Relaxed point defects in Sc7Au6AgO14 (P63/m)

Each is one defect in a periodic cell, named by the atoms that it adds and removes. Nearby atoms may have rearranged, and its site needn't be the most stable one. Unless it was free, the lattice is the bulk crystal's, which may come from another functional.

O in place of one Ag atom (AgAu12O29Sc14, charge -3), loosely relaxed in r2SCAN:
56
Lattice="-4.2718 -7.399 0 -8.5436 0 0 0 0 -12.2221" pbc="T T T"
Sc -2.567 -2.124 -11.517
O -6.77 -4.581 -11.258
O -4.563 -2.529 -11.29
O -9.21 -6.749 -11.233
O -3.701 -5.647 -11.243
O -9.7 -3.732 -11.175
O -7.42 -1.409 -11.222
O -1.814 -0.106 -11.224
O -2.598 -2.09 -9.636
Au -9.183 -6.749 -9.195
Au -3.672 -5.656 -9.193
Au -6.749 -4.567 -9.204
Au -7.371 -1.407 -9.183
Au -9.631 -3.758 -9.101
Au -1.829 -0.022 -9.087
O -9.143 -6.734 -7.138
O -3.652 -5.649 -7.122
O -6.692 -4.56 -7.125
O -9.775 -3.521 -7.063
O -7.341 -1.404 -7.127
O -4.266 -2.465 -7.019
O -1.806 -0.348 -7.018
Sc -4.854 -4.191 -6.174
Sc -5.459 -1.097 -6.168
Sc -7.31 -6.334 -6.147
Sc -10.358 -5.296 -6.148
Sc -7.948 -3.183 -6.13
Sc -2.486 -2.12 -6.13
Sc -8.543 -0.007 -6.071
O -8.536 -4.955 -5.177
O -10.963 -7.056 -5.115
O -5.48 -5.957 -5.118
O -3.025 -3.915 -5.063
O -6.138 -2.828 -5.119
O -3.668 -0.669 -5.059
O -9.147 -1.779 -5.048
Au -10.999 -7.053 -3.082
Au -5.519 -5.972 -3.097
Ag -8.565 -4.962 -3.1
Au -6.2 -2.835 -3.094
Au -3.041 -3.882 -3.005
Au -9.235 -1.79 -2.983
Au -3.682 -0.702 -3.003
O -11.051 -7.072 -1.059
O -5.547 -5.976 -1.09
O -6.238 -2.847 -1.084
O -8.601 -4.953 -1.034
O -3.079 -3.901 -0.974
O -3.721 -0.705 -0.974
O -9.271 -1.79 -0.938
Sc -7.383 -6.348 -0.051
Sc -0.086 -0.013 -0.06
Sc -10.422 -5.306 -0.047
Sc -4.931 -4.205 -0.019
Sc -8.03 -3.199 -0.018
Sc -5.54 -1.116 -0.013

O in place of one Ag atom (AgAu12O29Sc14, charge -2, atomic moments summing to 0.9 μB), relaxed in r2SCAN:
56
Lattice="-4.2718 -7.399 0 -8.5436 0 0 0 0 -12.2221" pbc="T T T"
Sc -4.909 -4.191 -12.204
Sc -5.517 -1.119 -12.195
Sc -2.518 -2.113 -11.653
O -9.201 -6.731 -11.235
O -3.691 -5.655 -11.231
O -6.769 -4.578 -11.229
O -9.721 -3.735 -11.188
O -4.472 -2.51 -11.239
O -7.407 -1.409 -11.212
O -1.837 -0.106 -11.224
O -2.292 -2.03 -9.635
Au -9.2 -6.746 -9.194
Au -3.674 -5.661 -9.187
Au -6.758 -4.568 -9.184
Au -7.359 -1.419 -9.174
Au -6.155 -7.378 -9.145
Au -9.658 -3.821 -9.132
O -9.166 -6.741 -7.14
O -3.681 -5.654 -7.13
O -6.72 -4.566 -7.13
O -9.79 -3.542 -7.093
O -7.358 -1.414 -7.126
O -1.839 -0.33 -7.079
O -4.287 -2.475 -7.026
Sc -2.5 -2.125 -6.157
Sc -5.48 -1.107 -6.154
Sc -7.337 -6.342 -6.123
Sc -10.38 -5.309 -6.14
Sc -4.873 -4.194 -6.15
Sc -7.97 -3.185 -6.116
Sc -0.021 -0.013 -6.078
O -8.562 -4.954 -5.176
O -10.992 -7.063 -5.113
O -5.505 -5.975 -5.113
O -3.04 -3.913 -5.068
O -6.16 -2.838 -5.101
O -9.183 -1.775 -5.055
O -3.677 -0.682 -5.061
Au -11.007 -7.066 -3.079
Au -5.519 -5.971 -3.088
Ag -8.576 -4.947 -3.101
Au -6.194 -2.834 -3.07
Au -3.048 -3.872 -3.006
Au -9.256 -1.784 -2.982
Au -3.675 -0.709 -3.002
O -11.038 -7.092 -1.052
O -5.525 -5.96 -1.074
O -8.592 -4.937 -1.034
O -3.071 -3.869 -0.964
O -6.209 -2.844 -1.048
O -3.689 -0.729 -0.963
O -9.294 -1.788 -0.92
Sc -7.38 -6.333 -0.088
Sc -10.418 -5.314 -0.077
Sc -0.066 -0.004 -0.059
Sc -8.015 -3.195 -0.011

O in place of one Sc atom (Ag2Au12O29Sc13, charge -1), loosely relaxed in r2SCAN:
56
Lattice="-4.2718 -7.399 0 -8.5436 0 0 0 0 -12.2221" pbc="T T T"
Sc -4.84 -4.258 -12.195
Sc -7.94 -3.16 -12.211
Sc -5.544 -1.053 -12.201
O -1.346 -0.278 -11.771
O -4.259 -2.477 -11.322
O -9.206 -6.692 -11.17
O -6.668 -4.651 -11.175
O -9.767 -3.468 -11.184
O -3.558 -5.396 -11.115
O -7.132 -1.655 -11.095
O -2.499 -0.475 -10.865
Au -9.215 -6.704 -9.165
Au -3.608 -5.542 -9.156
Au -6.641 -4.604 -9.177
Au -9.768 -3.478 -9.182
Ag -4.278 -2.512 -9.228
Au -7.236 -1.498 -9.143
Au -2.038 -0.378 -8.964
O -9.11 -6.697 -7.12
O -3.623 -5.645 -7.116
O -6.663 -4.574 -7.139
O -9.761 -3.491 -7.14
O -4.224 -2.444 -7.086
O -7.288 -1.371 -7.109
O -1.773 -0.328 -7.002
Sc -4.833 -4.2 -6.162
Sc -7.909 -3.164 -6.175
Sc -12.757 -7.378 -6.068
Sc -7.296 -6.304 -6.06
Sc -10.324 -5.277 -6.145
Sc -2.419 -2.107 -6.068
Sc -5.451 -1.058 -6.129
O -8.521 -4.897 -5.156
O -10.925 -7.03 -5.11
O -5.442 -5.945 -5.139
O -3.011 -3.893 -5.113
O -6.095 -2.82 -5.116
O -9.095 -1.765 -5.145
O -3.637 -0.678 -5.094
Au -10.825 -7.028 -3.07
Au -5.577 -5.758 -3.132
Au -3.024 -3.915 -3.075
Au -6.162 -2.805 -3.069
Au -9.141 -1.966 -3.134
Au -3.606 -0.662 -3.06
Ag -8.541 -4.944 -3.022
O -5.678 -5.65 -1.206
O -9.192 -2.153 -1.205
O -10.759 -7.012 -1.114
O -3.041 -3.899 -1.075
O -6.14 -2.781 -1.072
O -3.666 -0.701 -1.06
O -8.531 -4.965 -0.934
Sc -7.252 -6.346 -0.085
Sc -2.386 -2.081 -0.089
Sc -10.398 -5.335 -0.011

O in place of one Sc atom (Ag2Au12O29Sc13, charge -3), loosely relaxed in r2SCAN:
56
Lattice="-4.2718 -7.399 0 -8.5436 0 0 0 0 -12.2221" pbc="T T T"
Sc -10.344 -5.358 -12.194
O -4.551 -2.107 -11.778
O -3.662 -5.702 -11.187
O -6.647 -4.526 -11.191
O -9.752 -3.515 -11.223
O -1.866 -0.335 -11.194
O -9.034 -6.466 -11.102
O -7.593 -1.444 -11.132
O -3.843 -2.983 -10.78
Au -3.66 -5.643 -9.175
Au -6.654 -4.541 -9.186
Au -9.79 -3.512 -9.214
Au -7.51 -1.371 -9.164
Au -1.878 -0.339 -9.179
Au -9.143 -6.543 -9.148
Ag -4.795 -1.943 -9.117
O -9.826 -3.487 -7.16
O -9.19 -6.691 -7.118
O -3.697 -5.609 -7.118
O -6.697 -4.558 -7.14
O -7.358 -1.355 -7.122
O -1.845 -0.333 -7.122
O -4.287 -2.459 -7.03
Sc -7.974 -3.155 -6.196
Sc -4.297 -7.372 -6.093
Sc -7.346 -6.304 -6.144
Sc -10.39 -5.265 -6.144
Sc -4.892 -4.189 -6.089
Sc -2.485 -2.092 -6.116
Sc -5.512 -1.053 -6.103
O -8.566 -4.898 -5.209
O -6.178 -2.796 -5.17
O -3.688 -0.649 -5.16
O -10.999 -7.021 -5.132
O -5.524 -5.974 -5.11
O -3.044 -3.874 -5.101
O -9.169 -1.761 -5.137
Au -11.008 -6.99 -3.078
Ag -8.582 -4.921 -3.078
Au -6.205 -2.92 -3.14
Au -9.161 -1.78 -3.077
Au -3.556 -0.616 -3.132
Au -5.483 -5.966 -3.038
Au -3.034 -3.863 -3.047
O -6.293 -3.147 -1.2
O -3.295 -0.551 -1.194
O -11.106 -6.887 -1.102
O -9.158 -1.781 -1.058
O -5.449 -5.949 -1.011
O -8.583 -4.95 -0.992
O -3.004 -3.875 -1.033
Sc -4.879 -4.124 -0.052
Sc -8.486 -0.017 -0.055
Sc -7.346 -6.334 -0.041
Sc -7.91 -3.146 -0.007
Sc -2.522 -2.074 -0.006

O in place of one Sc atom (Ag2Au12O29Sc13, charge -5), loosely relaxed in r2SCAN:
56
Lattice="-4.2718 -7.399 0 -8.5436 0 0 0 0 -12.2221" pbc="T T T"
Sc -7.047 -6.423 -11.894
Sc -4.794 -4.661 -11.837
O -4.381 -2.671 -11.369
O -9.68 -3.472 -11.317
O -9.066 -6.749 -11.192
O -6.91 -4.326 -11.203
O -7.185 -1.486 -11.215
O -11.609 -5.356 -10.982
O -2.372 -0.876 -10.998
O -5.471 -6.121 -10.607
Au -9.702 -3.498 -9.303
Ag -4.293 -2.517 -9.274
Au -9.108 -6.742 -9.182
Au -6.761 -4.466 -9.19
Au -7.28 -1.371 -9.242
Au -3.399 -5.575 -9.053
Au -1.981 -0.574 -9.084
O -9.792 -3.538 -7.215
O -7.314 -1.321 -7.168
O -9.107 -6.706 -7.114
O -6.623 -4.64 -7.133
O -4.289 -2.491 -7.1
O -1.778 -0.28 -7.062
O -3.69 -5.648 -7.029
Sc -7.914 -3.187 -6.388
Sc -2.43 -2.094 -6.263
Sc -10.35 -5.274 -6.171
Sc -5.471 -1.067 -6.166
Sc -7.304 -6.32 -6.05
Sc -4.856 -4.213 -6.049
Sc -8.524 -0.002 -6.036
O -9.12 -1.832 -5.251
O -10.932 -7.04 -5.154
O -8.53 -4.877 -5.227
O -6.171 -2.815 -5.22
O -5.477 -5.983 -5.06
O -2.993 -3.843 -5.141
O -3.639 -0.722 -5.143
Au -6.164 -2.758 -3.171
Au -9.216 -1.878 -3.21
Au -10.825 -7.037 -3.108
Ag -8.458 -4.943 -3.08
Au -3.063 -3.963 -3.076
Au -3.604 -0.696 -3.068
Au -5.541 -5.934 -2.995
O -9.355 -2.004 -1.257
O -10.667 -7.046 -1.15
O -6.162 -2.673 -1.201
O -3.085 -4.113 -1.075
O -3.592 -0.712 -1.064
O -5.594 -5.899 -1.038
O -8.381 -4.954 -1.01
Sc -7.929 -3.042 -0.177
Sc -10.186 -5.355 -0.133
Sc -2.523 -2.263 -0.14
Sc -5.482 -1.107 -0.017

O in place of one Sc atom (Ag2Au12O29Sc13, charge -4, atomic moments summing to 0.9 μB), relaxed in r2SCAN:
56
Lattice="-4.2718 -7.399 0 -8.5436 0 0 0 0 -12.2221" pbc="T T T"
Sc -7.125 -6.387 -11.97
Sc -4.828 -4.52 -11.929
O -9.712 -3.484 -11.302
O -4.341 -2.595 -11.332
O -9.098 -6.737 -11.196
O -6.913 -4.323 -11.25
O -7.205 -1.499 -11.205
O -2.224 -0.757 -11.062
O -3.202 -5.397 -11.041
O -5.609 -5.934 -10.454
Au -9.71 -3.514 -9.285
Au -9.11 -6.757 -9.186
Au -6.79 -4.427 -9.241
Ag -4.262 -2.489 -9.242
Au -7.274 -1.409 -9.229
Au -3.387 -5.591 -9.083
Au -1.933 -0.597 -9.109
O -6.626 -4.627 -7.168
O -9.763 -3.554 -7.203
O -7.284 -1.372 -7.161
O -9.097 -6.74 -7.126
O -3.652 -5.663 -7.059
O -4.261 -2.504 -7.091
O -1.772 -0.336 -7.083
Sc -7.901 -3.204 -6.304
Sc -10.326 -5.304 -6.163
Sc -2.415 -2.127 -6.209
Sc -7.284 -6.346 -6.096
Sc -4.84 -4.241 -6.073
Sc -5.452 -1.091 -6.133
Sc -8.506 -0.019 -6.075
O -10.932 -7.063 -5.158
O -8.504 -4.917 -5.222
O -6.133 -2.848 -5.182
O -9.101 -1.83 -5.233
O -5.464 -6.009 -5.075
O -2.983 -3.884 -5.138
O -3.616 -0.727 -5.133
Au -9.204 -1.869 -3.203
Au -10.842 -7.05 -3.114
Ag -8.454 -4.972 -3.078
Au -3.069 -3.951 -3.078
Au -6.131 -2.806 -3.126
Au -3.609 -0.684 -3.064
Au -5.524 -5.957 -2.995
O -9.351 -1.974 -1.251
O -10.704 -7.056 -1.153
O -3.111 -4.056 -1.074
O -6.116 -2.755 -1.141
O -3.613 -0.682 -1.055
O -5.598 -5.887 -1.017
O -8.426 -4.95 -1.004
Sc -7.965 -3.022 -0.197
Sc -10.253 -5.352 -0.144
Sc -2.508 -2.213 -0.135
Sc -5.507 -1.092 -0.022

O in place of one Au atom (Ag2Au11O29Sc14, charge -1), loosely relaxed in r2SCAN:
56
Lattice="-4.2718 -7.399 0 -8.5436 0 0 0 0 -12.2221" pbc="T T T"
Sc -7.331 -6.302 -12.187
Sc -4.859 -4.211 -12.19
Sc -10.359 -5.221 -11.986
O -4.277 -2.424 -11.294
O -9.12 -6.755 -11.172
O -3.785 -5.699 -11.176
O -6.703 -4.529 -11.204
O -9.657 -3.261 -11.196
O -7.296 -1.385 -11.241
O -1.844 -0.341 -11.222
O -10.358 -4.168 -10.241
Au -6.699 -4.561 -9.171
Ag -4.303 -2.431 -9.175
Au -7.294 -1.399 -9.192
Au -1.848 -0.384 -9.182
Au -9.121 -6.771 -9.138
Au -3.757 -5.696 -9.132
O -9.152 -6.727 -7.114
O -3.662 -5.628 -7.101
O -6.68 -4.587 -7.141
O -9.78 -3.524 -7.063
O -4.272 -2.479 -7.058
O -7.301 -1.395 -7.143
O -1.812 -0.365 -7.142
Sc -7.985 -3.201 -6.196
Sc -2.412 -2.158 -6.159
Sc -7.316 -6.346 -6.129
Sc -10.334 -5.242 -6.143
Sc -4.873 -4.215 -6.078
Sc -5.48 -1.077 -6.078
Sc -8.519 0 -6.112
O -10.975 -7.046 -5.076
O -5.492 -6.006 -5.095
O -8.506 -4.958 -5.143
O -6.14 -2.834 -5.103
O -9.127 -1.745 -5.104
O -3.637 -0.697 -5.102
O -3.054 -3.895 -5.047
Au -5.512 -5.985 -3.056
Au -6.121 -2.83 -3.077
Au -9.142 -1.763 -3.075
Au -3.647 -0.66 -3.079
Au -10.972 -7.006 -3.026
Ag -8.573 -4.955 -3.024
Au -3.028 -3.898 -3.006
O -10.98 -6.976 -0.976
O -5.513 -5.966 -1.019
O -3.02 -3.899 -0.956
O -6.082 -2.817 -1.044
O -9.156 -1.752 -1.037
O -3.655 -0.635 -1.048
O -8.567 -4.926 -0.902
Sc -7.893 -3.156 -0.072
Sc -4.272 -7.386 -0.028
Sc -2.481 -2.065 -0.048
Sc -5.491 -1.026 -0.039

O in place of one Au atom (Ag2Au11O29Sc14, charge -3), loosely relaxed in r2SCAN:
56
Lattice="-4.2718 -7.399 0 -8.5436 0 0 0 0 -12.2221" pbc="T T T"
Sc -7.305 -6.377 -12.218
Sc -10.319 -5.265 -12.166
Sc -7.975 -3.218 -12.183
Sc -2.413 -2.203 -11.614
O -4.46 -2.522 -11.309
O -9.13 -6.775 -11.189
O -3.641 -5.645 -11.209
O -6.684 -4.599 -11.19
O -9.625 -3.681 -11.187
O -7.318 -1.392 -11.214
O -1.726 -0.213 -11.189
O -2.551 -2.324 -9.558
Au -5.94 -7.319 -9.15
Au -9.105 -6.767 -9.157
Au -3.549 -5.619 -9.161
Ag -4.919 -2.493 -9.164
Au -7.423 -1.329 -9.167
Au -6.786 -4.587 -9.143
Sc -2.334 -2.251 -7.683
O -9.62 -3.672 -7.179
O -9.082 -6.788 -7.133
O -3.585 -5.643 -7.118
O -6.641 -4.603 -7.109
O -7.305 -1.409 -7.128
O -1.734 -0.332 -7.116
O -4.239 -2.516 -7.034
Sc -7.284 -6.399 -6.068
Sc -10.309 -5.263 -6.089
Sc -7.941 -3.207 -6.115
Sc -4.769 -4.243 -6.03
Sc -5.371 -1.106 -6.008
Sc -8.49 -0.08 -5.993
O -10.913 -7.084 -5.091
O -5.457 -6.031 -5.082
O -8.473 -4.963 -5.132
O -6.062 -2.872 -5.092
O -3.044 -4.155 -4.953
O -8.89 -1.772 -4.971
O -3.749 -0.529 -4.948
Au -10.936 -7.06 -3.061
Au -5.48 -6.016 -3.06
Ag -8.52 -4.97 -3.053
Au -6.113 -2.864 -3.074
Au -2.989 -3.93 -2.951
Au -9.118 -1.796 -2.959
Au -3.625 -0.685 -2.945
O -6.161 -2.864 -1.057
O -10.962 -7.042 -1.027
O -5.485 -5.999 -1.038
O -8.498 -5 -0.973
O -2.994 -3.852 -0.906
O -9.203 -1.789 -0.905
O -3.574 -0.766 -0.905
Sc -4.858 -4.227 -0.061
Sc -5.457 -1.103 -0.098
Sc -8.523 -0.024 -0.065

O in place of one Au atom (Ag2Au11O29Sc14, charge -2, atomic moments summing to 0.9 μB), loosely relaxed in r2SCAN:
56
Lattice="-4.2718 -7.399 0 -8.5436 0 0 0 0 -12.2221" pbc="T T T"
Sc -10.321 -5.255 -12.141
Sc -7.976 -3.211 -12.143
Sc -2.394 -2.166 -11.713
O -4.396 -2.521 -11.275
O -9.114 -6.764 -11.188
O -3.655 -5.654 -11.207
O -6.676 -4.612 -11.183
O -9.669 -3.638 -11.155
O -7.315 -1.382 -11.206
O -1.715 -0.191 -11.226
O -2.442 -2.039 -9.466
Au -5.945 -7.382 -9.212
Au -9.123 -6.772 -9.157
Au -3.617 -5.636 -9.162
Ag -4.863 -2.511 -9.168
Au -7.402 -1.363 -9.164
Au -6.738 -4.645 -9.141
Sc -2.345 -2.236 -7.514
O -9.634 -3.685 -7.192
O -1.728 -0.299 -7.167
O -9.094 -6.805 -7.135
O -3.609 -5.658 -7.126
O -6.647 -4.627 -7.112
O -4.275 -2.544 -7.053
O -7.311 -1.43 -7.132
Sc -7.304 -6.402 -6.053
Sc -10.32 -5.282 -6.093
Sc -7.946 -3.221 -6.111
Sc -4.79 -4.264 -6.005
Sc -5.39 -1.12 -5.999
Sc -8.488 -0.084 -5.99
O -10.921 -7.094 -5.089
O -5.468 -6.054 -5.085
O -8.488 -4.976 -5.131
O -6.081 -2.886 -5.077
O -3.045 -4.147 -4.973
O -8.936 -1.786 -5.003
O -3.73 -0.58 -4.978
Au -10.924 -7.067 -3.056
Au -5.48 -6.021 -3.067
Au -6.121 -2.866 -3.052
Ag -8.539 -4.955 -3.042
Au -2.993 -3.931 -2.965
Au -9.134 -1.808 -2.981
Au -3.613 -0.71 -2.967
O -10.93 -7.036 -1.021
O -5.473 -5.985 -1.05
O -8.513 -4.966 -0.954
O -6.159 -2.853 -1.026
O -2.988 -3.848 -0.915
O -9.204 -1.796 -0.918
O -3.568 -0.773 -0.919
Sc -4.851 -4.219 -0.066
Sc -5.448 -1.1 -0.071
Sc -8.5 -0.016 -0.116
Sc -7.309 -6.355 -0.05

O in place of one Au atom (Ag2Au11O29Sc14, charge -4, atomic moments summing to 0.8 μB), loosely relaxed in r2SCAN:
56
Lattice="-4.2718 -7.399 0 -8.5436 0 0 0 0 -12.2221" pbc="T T T"
Sc -7.302 -6.39 -12.2
Sc -7.973 -3.221 -12.202
Sc -10.309 -5.28 -12.138
Sc -2.42 -2.213 -11.617
O -7.3 -1.428 -11.413
O -4.456 -2.53 -11.345
O -9.122 -6.799 -11.203
O -3.64 -5.659 -11.217
O -6.684 -4.607 -11.188
O -9.617 -3.685 -11.171
O -1.71 -0.228 -11.193
O -2.621 -2.331 -9.56
Au -5.913 -7.325 -9.15
Au -9.1 -6.776 -9.162
Au -3.552 -5.59 -9.159
Ag -5.043 -2.356 -9.177
Au -7.428 -1.066 -9.171
Au -6.766 -4.565 -9.138
Sc -2.337 -2.246 -7.698
O -9.616 -3.66 -7.169
O -9.072 -6.777 -7.128
O -3.576 -5.636 -7.107
O -6.641 -4.6 -7.098
O -1.723 -0.336 -7.106
O -4.214 -2.519 -7.016
O -7.289 -1.432 -6.954
Sc -7.281 -6.401 -6.069
Sc -10.3 -5.258 -6.09
Sc -7.936 -3.196 -6.086
Sc -4.758 -4.245 -6.043
Sc -5.385 -1.117 -6.028
Sc -8.476 -0.1 -5.961
O -10.894 -7.06 -5.077
O -5.457 -6.027 -5.076
O -8.471 -4.971 -5.116
O -6.037 -2.896 -5.081
O -3.752 -0.524 -4.95
O -3.039 -4.163 -4.943
O -8.939 -1.783 -4.937
Au -10.921 -7.033 -3.063
Au -5.485 -6.019 -3.059
Au -6.095 -2.903 -3.081
Ag -8.513 -4.987 -3.042
Au -3.623 -0.683 -2.955
Au -2.986 -3.936 -2.943
Au -9.171 -1.815 -2.941
O -6.141 -2.927 -1.083
O -10.947 -7.004 -1.047
O -5.491 -6.01 -1.044
O -8.498 -5.021 -0.97
O -2.98 -3.87 -0.899
O -9.276 -1.82 -0.905
O -3.559 -0.762 -0.922
Sc -5.468 -1.132 -0.148
Sc -8.51 -0.058 -0.096
Sc -4.849 -4.251 -0.044

Ag in place of one O atom (Ag3Au12O27Sc14, charge +1), loosely relaxed in r2SCAN:
56
Lattice="-4.2718 -7.399 0 -8.5436 0 0 0 0 -12.2221" pbc="T T T"
Sc -10.364 -5.372 -12.158
Sc -7.31 -6.276 -12.111
Sc -7.829 -3.171 -12.098
O -4.233 -2.424 -11.433
O -1.859 -0.409 -11.296
O -9.163 -6.792 -11.199
O -3.694 -5.669 -11.234
O -6.468 -4.578 -11.202
O -7.302 -1.33 -11.22
Ag -2.669 -3.148 -10.026
Au -8.883 -3.856 -9.572
Au -9.181 -6.702 -9.174
Au -3.65 -5.674 -9.183
Au -6.389 -4.663 -9.157
Au -7.495 -1.322 -9.183
Au -1.858 -0.405 -9.23
Ag -4.899 -2.109 -9.125
O -9.13 -6.724 -7.159
O -3.628 -5.638 -7.156
O -7.322 -1.422 -7.155
O -1.79 -0.372 -7.193
O -6.624 -4.594 -7.148
O -9.718 -3.545 -7.113
O -4.248 -2.5 -7.081
Sc -2.39 -2.163 -6.205
Sc -7.288 -6.351 -6.141
Sc -10.302 -5.266 -6.145
Sc -4.83 -4.223 -6.074
Sc -7.95 -3.214 -6.127
Sc -5.454 -1.091 -6.101
Sc -8.509 -0.013 -6.123
O -10.956 -7.06 -5.121
O -5.462 -6.022 -5.117
O -8.481 -4.98 -5.137
O -2.999 -3.9 -5.083
O -6.102 -2.834 -5.098
O -9.126 -1.759 -5.087
O -3.611 -0.709 -5.149
Au -10.973 -7.028 -3.089
Au -5.5 -6.018 -3.088
Au -2.938 -3.912 -3.06
Au -6.142 -2.835 -3.075
Au -3.668 -0.603 -3.144
Ag -8.515 -4.904 -2.977
Au -9.12 -1.813 -3.049
O -5.521 -6.016 -1.052
O -3.72 -0.51 -1.119
O -10.993 -6.998 -1.036
O -2.893 -3.915 -1.007
O -6.147 -2.835 -1.033
O -9.091 -1.854 -0.977
O -8.564 -4.85 -0.778
Sc -2.522 -1.96 -0.402
Sc -4.814 -4.231 -0.178
Sc -5.501 -1.053 -0.087
Sc -0.019 -0.01 -0.042

Ag in place of one O atom (Ag3Au12O27Sc14, charge +3), loosely relaxed in r2SCAN:
56
Lattice="-4.2718 -7.399 0 -8.5436 0 0 0 0 -12.2221" pbc="T T T"
Sc -2.492 -2.193 -12.201
Sc -5.481 -1.042 -12.189
Sc -7.239 -6.403 -12.125
Sc -7.931 -3.248 -12.118
O -4.342 -2.585 -11.307
O -9.15 -6.642 -11.222
O -6.553 -4.581 -11.248
O -9.801 -3.64 -11.226
O -7.348 -1.454 -11.235
O -1.731 -0.451 -11.223
Ag -3.918 -4.272 -9.785
Au -9.132 -6.487 -9.188
Au -6.653 -4.57 -9.208
Au -9.806 -3.543 -9.192
Au -7.278 -1.713 -9.228
Au -1.768 -0.352 -9.173
Ag -4.334 -1.744 -9.123
Au -11.935 -6.609 -8.808
O -9.164 -6.643 -7.165
O -6.679 -4.53 -7.198
O -9.811 -3.464 -7.18
O -7.299 -1.399 -7.201
O -3.684 -5.514 -7.081
O -4.278 -2.403 -7.069
O -1.813 -0.295 -7.142
Sc -7.954 -3.139 -6.181
Sc -7.331 -6.278 -6.144
Sc -10.364 -5.221 -6.077
Sc -4.88 -4.14 -6.081
Sc -2.467 -2.052 -6.113
Sc -5.478 -1.018 -6.07
Sc -4.296 -7.341 -6.01
O -8.53 -4.873 -5.2
O -10.984 -7.003 -5.084
O -5.518 -5.938 -5.078
O -3.031 -3.815 -5.076
O -6.158 -2.772 -5.127
O -9.147 -1.732 -5.123
O -3.656 -0.615 -5.075
Ag -8.403 -4.944 -3.111
Au -3.028 -3.893 -3.058
Au -6.186 -2.741 -3.115
Au -9.183 -1.835 -3.098
Au -10.98 -7.014 -3.036
Au -5.469 -6.013 -3.045
Au -3.653 -0.658 -3.03
O -6.245 -2.687 -1.087
O -9.207 -1.96 -1.053
O -11.014 -7.038 -0.956
O -5.417 -6.06 -0.977
O -8.362 -4.973 -0.998
O -3.047 -3.976 -1.002
O -3.646 -0.712 -0.966
Sc -5.014 -4.109 -0.455
Sc -10.163 -5.292 -0.284
Sc -8.589 -0.246 -0.264

Ag in place of one O atom (Ag3Au12O27Sc14, charge -1, atomic moments summing to 1.4 μB), loosely relaxed in r2SCAN:
56
Lattice="-4.2718 -7.399 0 -8.5436 0 0 0 0 -12.2221" pbc="T T T"
Sc -7.308 -6.477 -12.211
Sc -7.926 -3.307 -12.197
Sc -10.253 -5.448 -12.052
O -4.298 -2.547 -11.388
O -9.057 -6.931 -11.324
O -7.312 -1.519 -11.305
O -1.819 -0.557 -11.275
O -6.702 -4.679 -11.21
O -9.717 -3.573 -11.189
Au -3.915 -6.004 -10.298
Ag -4.492 -1.154 -9.355
Au -6.611 -4.574 -9.168
Au -7.339 -1.408 -9.229
Au -1.765 -0.439 -9.231
Au -9.577 -3.462 -9.149
Au -10.166 -6.185 -9.022
Ag -3.808 -3.73 -8.885
O -7.283 -1.356 -7.166
O -1.771 -0.316 -7.187
O -9.107 -6.656 -7.078
O -6.602 -4.507 -7.132
O -9.708 -3.45 -7.11
O -3.644 -5.543 -6.954
O -4.205 -2.464 -6.989
Sc -12.756 -7.312 -6.162
Sc -7.297 -6.27 -6.192
Sc -5.424 -1.025 -6.155
Sc -10.327 -5.266 -6.091
Sc -7.883 -3.13 -6.139
Sc -2.396 -2.057 -6.095
Sc -4.793 -4.193 -5.958
O -8.465 -4.872 -5.151
O -10.929 -7.054 -5.08
O -5.512 -5.999 -5.077
O -6.103 -2.75 -5.092
O -9.086 -1.701 -5.125
O -3.592 -0.62 -5.129
O -2.927 -3.806 -4.991
Au -10.963 -7.058 -3.052
Au -5.495 -6.046 -3.057
Au -6.13 -2.858 -3.087
Au -9.132 -1.838 -3.112
Au -3.598 -0.709 -3.114
Ag -8.512 -4.984 -3.044
Au -2.962 -3.969 -2.966
O -6.156 -2.96 -1.074
O -9.176 -1.975 -1.09
O -3.581 -0.815 -1.105
O -11.007 -7.074 -1.008
O -5.47 -6.093 -1.022
O -8.54 -5.055 -0.929
O -3.002 -4.142 -0.922
Sc -8.572 -0.219 -0.222
Sc -4.914 -4.284 -0.064
Sc -5.46 -1.156 -0.139
Sc -2.479 -2.286 -0.036

Ag in place of one O atom (Ag3Au12O27Sc14, charge -3), loosely relaxed in r2SCAN:
56
Lattice="-4.2718 -7.399 0 -8.5436 0 0 0 0 -12.2221" pbc="T T T"
Sc -7.355 -6.192 -12.217
Sc -10.398 -5.346 -12.204
Sc -7.844 -3.048 -12.159
Sc -2.515 -1.952 -12.193
O -3.74 -5.539 -11.565
O -9.11 -6.698 -11.456
O -4.321 -2.441 -11.461
O -6.589 -4.468 -11.257
O -7.281 -1.233 -11.3
O -1.873 -0.227 -11.248
Ag -9.294 -3.189 -9.57
Au -10.244 -5.672 -9.322
Au -6.675 -4.428 -9.203
Ag -3.456 -3.3 -9.208
Au -7.378 -1.196 -9.244
Au -4.698 -0.734 -9.167
Au -1.988 -0.436 -9.183
Au -4.326 -5.968 -9.131
O -6.7 -4.422 -7.152
O -7.387 -1.292 -7.184
O -1.876 -0.281 -7.131
O -9.165 -6.463 -6.996
O -9.759 -3.38 -7.031
O -4.209 -2.472 -6.999
O -3.614 -5.423 -6.795
Sc -5.449 -0.933 -6.345
Sc -4.261 -7.223 -6.189
Sc -7.373 -6.197 -6.17
Sc -7.968 -3.038 -6.132
Sc -2.433 -2.022 -6.09
Sc -10.331 -5.142 -6.011
Sc -4.856 -4.087 -5.984
O -10.964 -7.045 -5.126
O -5.569 -5.919 -5.113
O -8.451 -4.763 -5.06
O -6.137 -2.626 -5.132
O -3.685 -0.57 -5.134
O -9.125 -1.585 -5.047
O -3.015 -3.696 -4.934
Au -10.986 -6.994 -3.127
Au -5.574 -5.925 -3.117
Au -6.159 -2.687 -3.131
Au -3.654 -0.584 -3.124
Ag -8.513 -4.752 -2.976
Au -2.914 -3.738 -2.954
Au -9.146 -1.672 -3.011
O -11.009 -7.008 -1.109
O -5.601 -5.945 -1.118
O -6.189 -2.742 -1.114
O -3.582 -0.609 -1.102
O -8.586 -4.705 -0.859
O -2.828 -3.744 -0.949
O -9.18 -1.754 -0.944
Sc -4.819 -4.142 -0.229
Sc -5.451 -0.99 -0.099
Sc -4.314 -7.292 -0.05
